Relaxed structures from a DFT study of a free-standing 1.7 nm thick (001) film of TiSi2 (Fddd); with a the shortest axis and c the longest, 8 atomic layers, with 5.1 N atoms/nm² adsorbed in an ordered layer on the top face

They can include metastable forms, forms that only their symmetry keeps from distorting, and reference structures, such as a clean host or a free molecule. Many lattices were held, and may come from another functional.

A film (1 N, 16 Si and 8 Ti atoms), relaxed in PBEsol:
25
Lattice="4.7607 0 0 -2.3597 4.1347 0 0 0 29.9" pbc="T T F"
Ti 1.2 2.075 7.547
Si 3.67 0.724 7.559
Si -1.268 3.423 7.561
Ti 2.378 0.013 9.642
Si -0.011 1.409 9.684
Si 2.406 2.751 9.685
Ti -0.004 0.015 11.803
Si 2.355 1.392 11.804
Si 0.039 2.772 11.805
Si 1.203 0.704 13.924
Ti -1.19 2.093 13.911
Si 1.177 3.482 13.923
Si 3.581 0.707 16.035
Ti 1.184 2.095 16.048
Si -1.214 3.484 16.034
Ti 2.36 0.035 18.137
Si -0.039 1.408 18.172
Si 2.397 2.798 18.173
Si 2.351 1.407 20.255
Si -0.005 2.806 20.255
Ti 4.735 0.041 20.384
Ti 3.567 2.088 22.34
Si 1.461 0.842 22.429
Si 0.935 3.298 22.429
N 4.718 0.073 22.724

A film (1 N, 16 Si and 8 Ti atoms), relaxed in PBEsol:
25
Lattice="4.7607 0 0 -2.3597 4.1347 0 0 0 29.9" pbc="T T F"
Si 3.667 0.73 7.569
Ti 1.194 2.08 7.553
Si -1.274 3.424 7.57
Ti 2.371 0.018 9.648
Si -0.017 1.414 9.693
Si 2.4 2.756 9.694
Ti 4.739 0.02 11.812
Si 2.336 1.397 11.812
Si 0.023 2.776 11.813
Si 1.18 0.71 13.932
Ti 3.549 2.1 13.922
Si 1.158 3.49 13.931
Si 3.545 0.713 16.046
Ti 1.15 2.103 16.048
Si -1.246 3.492 16.045
Ti 2.319 0.053 18.162
Si -0.083 1.433 18.167
Si 2.363 2.79 18.172
Ti 4.7 0.041 20.303
Si 2.321 1.415 20.317
Si -0.033 2.811 20.282
Si 1.082 0.957 22.398
Si 1.099 3.434 22.407
Ti -1.221 2.283 22.462
N -0.304 3.973 23.343

A film (1 N, 16 Si and 8 Ti atoms), relaxed in PBEsol:
25
Lattice="4.7607 0 0 -2.3597 4.1347 0 0 0 29.9" pbc="T T F"
Ti 1.194 2.07 7.54
Si 3.661 0.717 7.558
Si -1.27 3.42 7.558
Ti 2.372 0.004 9.641
Si -0.017 1.401 9.681
Si 2.402 2.74 9.682
Ti 4.739 0.003 11.801
Si 2.336 1.382 11.803
Si 0.022 2.758 11.804
Si 1.186 0.68 13.923
Ti 3.553 2.073 13.915
Si 1.16 3.465 13.921
Si 3.544 0.682 16.038
Ti 1.151 2.073 16.036
Si -1.242 3.462 16.042
Ti 2.327 0.009 18.164
Si -0.072 1.394 18.152
Si 2.36 2.749 18.162
Ti 4.677 0.002 20.274
Si 2.289 1.399 20.313
Si -0.035 2.744 20.275
Si 1.252 0.534 22.404
Si 1.063 3.519 22.413
Ti -1.141 2.03 22.474
N 0.879 2.001 23.28

A film (1 N, 16 Si and 8 Ti atoms), relaxed in r2SCAN:
25
Lattice="4.7607 0 0 -2.3597 4.1347 0 0 0 29.9" pbc="T T F"
Si 3.679 0.727 7.519
Ti 1.196 2.071 7.499
Si -1.286 3.414 7.518
Ti 2.376 0.002 9.599
Si -0.024 1.405 9.649
Si 2.417 2.735 9.648
Ti 4.753 0.002 11.774
Si 2.339 1.385 11.774
Si 0.049 2.754 11.775
Si 1.218 0.67 13.901
Ti 3.574 2.067 13.893
Si 1.17 3.465 13.902
Si 3.595 0.672 16.03
Ti 1.192 2.066 16.025
Si -1.211 3.463 16.026
Si 2.418 2.741 18.149
Si -0.034 1.398 18.158
Ti 0.009 4.134 18.16
Ti 0.005 0.003 20.278
Si 2.346 1.398 20.283
Si 0.044 2.745 20.318
Si 1.269 0.62 22.433
Si 1.062 3.606 22.428
Ti 3.474 2.112 22.481
N 1.394 2.135 23.289

A film (1 N, 16 Si and 8 Ti atoms, net moment 0.8 μB), relaxed in r2SCAN:
25
Lattice="4.7607 0 0 -2.3597 4.1347 0 0 0 29.9" pbc="T T F"
Si 3.681 0.726 7.518
Ti 1.196 2.07 7.499
Si -1.289 3.414 7.518
Ti 2.376 0.002 9.598
Si -0.024 1.404 9.649
Si 2.416 2.735 9.648
Ti 4.753 0.001 11.774
Si 2.338 1.384 11.774
Si 0.049 2.754 11.774
Si 1.217 0.67 13.901
Ti 3.574 2.067 13.892
Si 1.171 3.465 13.902
Si 3.595 0.672 16.029
Ti 1.192 2.067 16.025
Si -1.212 3.464 16.026
Ti 2.369 0 18.159
Si -0.035 1.398 18.157
Si 2.42 2.742 18.15
Ti 0.001 0.008 20.283
Si 2.341 1.4 20.283
Si 0.044 2.745 20.316
Si 1.281 0.619 22.442
Si 1.06 3.602 22.421
Ti 3.479 2.11 22.476
N 1.388 2.137 23.291

A film (1 N, 16 Si and 8 Ti atoms), relaxed in r2SCAN:
25
Lattice="4.7607 0 0 -2.3597 4.1347 0 0 0 29.9" pbc="T T F"
Ti 1.16 1.999 7.544
Si 3.653 0.661 7.558
Si -1.334 3.341 7.557
Ti -0.018 4.063 9.63
Si -0.057 1.33 9.69
Si 2.381 2.662 9.69
Si 2.304 1.308 11.811
Si 0.014 2.681 11.811
Ti 2.359 4.062 11.814
Si 1.182 0.594 13.939
Ti 3.54 1.99 13.928
Si 1.139 3.387 13.939
Si 3.563 0.593 16.061
Ti 1.156 1.99 16.065
Si -1.251 3.383 16.061
Si -0.079 1.31 18.191
Si 2.39 2.657 18.194
Ti -0.027 4.059 18.184
Si 2.329 1.29 20.348
Si -0.001 2.676 20.314
Ti 2.363 4.046 20.334
Si 1.116 0.823 22.439
Si 1.123 3.281 22.441
Ti -1.198 2.137 22.497
N -0.243 3.873 23.371

A film (1 N, 16 Si and 8 Ti atoms, net moment 0.6 μB), relaxed in r2SCAN:
25
Lattice="4.7607 0 0 -2.3597 4.1347 0 0 0 29.9" pbc="T T F"
Ti 1.16 1.996 7.539
Si 3.65 0.656 7.555
Si -1.332 3.337 7.554
Ti -0.02 4.062 9.629
Si -0.059 1.329 9.686
Si 2.379 2.66 9.686
Si 2.303 1.308 11.809
Si 0.013 2.679 11.809
Ti 2.359 4.061 11.811
Si 1.181 0.595 13.937
Ti 3.538 1.992 13.926
Si 1.136 3.389 13.938
Si 3.563 0.595 16.061
Ti 1.156 1.992 16.064
Si -1.252 3.386 16.061
Si -0.081 1.319 18.194
Si 2.389 2.661 18.195
Ti -0.027 4.063 18.184
Si 0.003 2.682 20.319
Ti 2.359 4.051 20.333
Si 2.327 1.294 20.351
Si 1.113 0.815 22.444
Ti -1.2 2.131 22.499
Si 1.137 3.268 22.46
N -0.233 3.874 23.37
